Relaxed structures from a DFT study of SiH3Cl adsorbed on Si-terminated HfSi(210) (axes b < c < a)

They can include metastable forms and reference structures, such as a clean host or a free molecule. Learned potentials proposed many of the starting structures, and made any amorphous part.

A slab (ClH3Hf24Si25), relaxed in rev-vdW-DF2 with the first 20 atoms held:
53
Lattice="11.48 0 0 -4.7718 9.3161 0 0 0 22.5" pbc="T T F"
Si 0.788 1.233 6
Si 4.815 4.577 6
Si -1.598 5.891 6
Si 2.429 9.235 6
Hf 9.566 1.217 6.156
Hf 3.223 2.393 6.156
Hf 7.18 5.875 6.156
Hf 0.837 7.051 6.156
Hf 6.514 2.595 6.669
Hf 0.172 3.771 6.669
Hf 4.129 7.253 6.669
Hf -2.214 8.428 6.669
Si 4.923 0.411 6.825
Si 8.95 3.754 6.825
Si 2.537 5.069 6.825
Si 6.564 8.412 6.825
Si 2.329 3.303 8.543
Si 7.395 4.618 8.543
Si -0.057 7.961 8.543
Si 5.009 9.276 8.543
Hf 4.688 4.61 8.748
Hf -1.629 5.759 8.739
Hf 0.729 1.12 8.761
Hf 2.296 9.273 8.751
Hf 1.642 5.989 9.232
Hf 6.784 7.148 9.221
Hf 4.025 1.343 9.264
Hf 9.183 2.485 9.257
Si 4.059 7.177 9.347
Si 6.448 2.523 9.353
Si 0.076 3.767 9.411
Si -2.317 8.428 9.365
Hf 2.255 3.316 11.195
Hf 7.368 4.508 11.178
Si -2.573 6.693 11.165
Hf -0.146 8.01 11.216
Hf 5.005 9.176 11.185
Si 4.966 3.339 11.342
Si 2.59 7.967 11.313
Si -0.138 2.072 11.384
Hf 6.741 1.239 11.622
Hf 4.354 5.897 11.618
Hf 1.634 0.041 11.722
Hf -0.83 4.773 11.809
Si 1.649 5.818 12.009
Si 6.66 7.158 12.025
Si 4.001 1.259 12.085
Si 9.042 2.52 12.076
H 0.178 7.838 13.137
Si -1.36 8.201 13.575
H -2.964 8.557 13.593
Cl -1.549 5.993 14.198
H -1.02 8.769 14.91

A slab (ClH3Hf24Si25), relaxed in rev-vdW-DF2 with the first 20 atoms held:
53
Lattice="11.48 0 0 -4.7718 9.3161 0 0 0 22.5" pbc="T T F"
Si 0.788 1.233 6
Si 4.815 4.577 6
Si -1.598 5.891 6
Si 2.429 9.235 6
Hf 9.566 1.217 6.156
Hf 3.223 2.393 6.156
Hf 7.18 5.875 6.156
Hf 0.837 7.051 6.156
Hf 6.514 2.595 6.669
Hf 0.172 3.771 6.669
Hf 4.129 7.253 6.669
Hf -2.214 8.428 6.669
Si 4.923 0.411 6.825
Si 8.95 3.754 6.825
Si 2.537 5.069 6.825
Si 6.564 8.412 6.825
Si 2.329 3.303 8.543
Si 7.395 4.618 8.543
Si -0.057 7.961 8.543
Si 5.009 9.276 8.543
Hf 2.306 9.291 8.733
Hf 0.738 1.105 8.76
Hf 4.691 4.602 8.751
Hf -1.649 5.769 8.754
Hf 9.17 2.49 9.241
Hf 1.64 5.986 9.213
Hf 4.032 1.342 9.252
Si 0.068 3.757 9.342
Hf 6.795 7.136 9.269
Si 6.456 2.521 9.415
Si 4.069 7.171 9.368
Si -2.313 8.418 9.351
Hf 2.241 3.362 11.179
Hf 7.361 4.551 11.196
Hf -0.166 8.007 11.175
Si 2.508 7.972 11.16
Hf 4.999 9.177 11.22
Si -0.143 2.103 11.317
Si -2.511 6.734 11.341
Si 4.952 3.331 11.386
Hf 1.587 0.088 11.629
Hf -0.793 4.744 11.623
Hf 4.343 5.96 11.72
Hf 6.746 1.197 11.802
Si 9.039 2.598 12.01
Si 1.573 5.885 12.027
Si 3.973 1.207 12.077
Si 6.714 7.169 12.081
H 9.817 0.223 13.142
H 3.789 6.565 13.59
Si 4.432 8.08 13.577
Cl 2.532 9.208 14.198
H 5.095 8.02 14.91

A slab (ClH3Hf24Si25), relaxed in rev-vdW-DF2 with the first 20 atoms held:
53
Lattice="11.48 0 0 -4.7718 9.3161 0 0 0 22.5" pbc="T T F"
Si 0.788 1.233 6
Si 4.815 4.577 6
Si -1.598 5.891 6
Si 2.429 9.235 6
Hf 9.566 1.217 6.156
Hf 3.223 2.393 6.156
Hf 7.18 5.875 6.156
Hf 0.837 7.051 6.156
Hf 6.514 2.595 6.669
Hf 0.172 3.771 6.669
Hf 4.129 7.253 6.669
Hf -2.214 8.428 6.669
Si 4.923 0.411 6.825
Si 8.95 3.754 6.825
Si 2.537 5.069 6.825
Si 6.564 8.412 6.825
Si 2.329 3.303 8.543
Si 7.395 4.618 8.543
Si -0.057 7.961 8.543
Si 5.009 9.276 8.543
Hf 0.745 1.109 8.748
Hf 4.676 4.612 8.768
Hf -1.646 5.77 8.754
Hf 2.3 9.267 8.761
Hf 4.034 1.345 9.23
Hf 9.177 2.492 9.248
Hf 1.65 6.001 9.237
Hf 6.784 7.138 9.237
Si -2.311 8.423 9.343
Si 6.455 2.525 9.352
Si 0.081 3.769 9.351
Si 4.072 7.182 9.407
Hf 7.38 4.537 11.189
Hf -0.151 8.011 11.169
Hf 4.988 9.203 11.187
Si -0.168 2.083 11.292
Si 4.984 3.284 11.308
Hf 2.235 3.372 11.27
Si -2.534 6.752 11.331
Si 2.576 7.982 11.354
Hf 1.597 0.098 11.624
Hf 6.754 1.238 11.624
Hf -0.823 4.747 11.619
Hf 4.334 5.874 11.83
Si 4.026 1.172 12.032
Si 1.502 5.931 12.008
Si 6.687 7.235 12.022
Si 9.046 2.542 12.069
H 1.87 3.048 13.191
Si 2.881 4.152 13.825
Cl 4.437 6.002 14.314
H 3.797 3.245 14.586
H 1.911 4.783 14.766

A slab (ClH3Hf24Si25), relaxed in rev-vdW-DF2 with the first 20 atoms held:
53
Lattice="11.48 0 0 -4.7718 9.3161 0 0 0 22.5" pbc="T T F"
Si 0.788 1.233 6
Si 4.815 4.577 6
Si -1.598 5.891 6
Si 2.429 9.235 6
Hf 9.566 1.217 6.156
Hf 3.223 2.393 6.156
Hf 7.18 5.875 6.156
Hf 0.837 7.051 6.156
Hf 6.514 2.595 6.669
Hf 0.172 3.771 6.669
Hf 4.129 7.253 6.669
Hf -2.214 8.428 6.669
Si 4.923 0.411 6.825
Si 8.95 3.754 6.825
Si 2.537 5.069 6.825
Si 6.564 8.412 6.825
Si 2.329 3.303 8.543
Si 7.395 4.618 8.543
Si -0.057 7.961 8.543
Si 5.009 9.276 8.543
Hf 4.695 4.628 8.75
Hf 0.741 1.112 8.753
Hf -1.655 5.769 8.767
Hf 2.304 9.274 8.766
Hf 4.025 1.328 9.208
Hf 9.184 2.471 9.23
Hf 1.648 6.006 9.249
Si 0.073 3.771 9.348
Hf 6.791 7.144 9.261
Si -2.316 8.417 9.349
Si 6.467 2.515 9.394
Si 4.068 7.193 9.391
Si 4.927 3.303 11.189
Hf 2.243 3.359 11.178
Hf 7.374 4.553 11.213
Hf -0.134 8.027 11.182
Hf 4.993 9.211 11.19
Si -0.129 2.096 11.329
Si -2.522 6.772 11.355
Si 2.577 8.015 11.383
Hf 1.6 0.116 11.62
Hf -0.77 4.767 11.634
Hf 4.412 5.856 11.735
Hf 6.724 1.299 11.798
Si 3.962 1.226 12.01
Si 9.096 2.531 12.009
Si 1.611 5.882 12.068
Si 6.669 7.29 12.069
H 7.756 4.503 13.132
Si 6.193 4.751 13.59
H 4.589 5.131 13.64
Cl 6.171 2.569 14.274
H 6.532 5.367 14.904

A slab (ClH3Hf24Si25), relaxed in rev-vdW-DF2 with the first 20 atoms held:
53
Lattice="11.48 0 0 -4.7718 9.3161 0 0 0 22.5" pbc="T T F"
Si 0.788 1.233 6
Si 4.815 4.577 6
Si -1.598 5.891 6
Si 2.429 9.235 6
Hf 9.566 1.217 6.156
Hf 3.223 2.393 6.156
Hf 7.18 5.875 6.156
Hf 0.837 7.051 6.156
Hf 6.514 2.595 6.669
Hf 0.172 3.771 6.669
Hf 4.129 7.253 6.669
Hf -2.214 8.428 6.669
Si 4.923 0.411 6.825
Si 8.95 3.754 6.825
Si 2.537 5.069 6.825
Si 6.564 8.412 6.825
Si 2.329 3.303 8.543
Si 7.395 4.618 8.543
Si -0.057 7.961 8.543
Si 5.009 9.276 8.543
Hf 0.737 1.109 8.76
Hf 4.683 4.611 8.754
Hf -1.643 5.767 8.759
Hf 2.291 9.266 8.758
Hf 4.038 1.344 9.233
Hf 1.643 5.998 9.226
Hf 9.172 2.484 9.251
Hf 6.793 7.149 9.252
Si 6.453 2.535 9.369
Si 0.076 3.76 9.35
Si 4.065 7.181 9.352
Si -2.303 8.425 9.358
Hf 2.234 3.347 11.171
Hf 7.374 4.539 11.192
Hf 4.984 9.185 11.19
Si -2.541 6.739 11.331
Si 2.588 7.947 11.308
Hf -0.14 8.023 11.275
Si -0.157 2.082 11.35
Si 4.962 3.329 11.354
Hf 1.575 0.088 11.633
Hf -0.793 4.745 11.634
Hf 4.359 5.899 11.628
Hf 6.735 1.212 11.691
Si 3.918 1.262 12.006
Si 1.629 5.821 12.024
Si 9.042 2.552 12.064
Si 6.659 7.199 12.066
H -0.264 7.872 13.26
H 6.634 0.946 13.654
Si 0.746 9.059 13.741
H 4.624 0.379 14.748
Cl 1.993 7.825 14.936
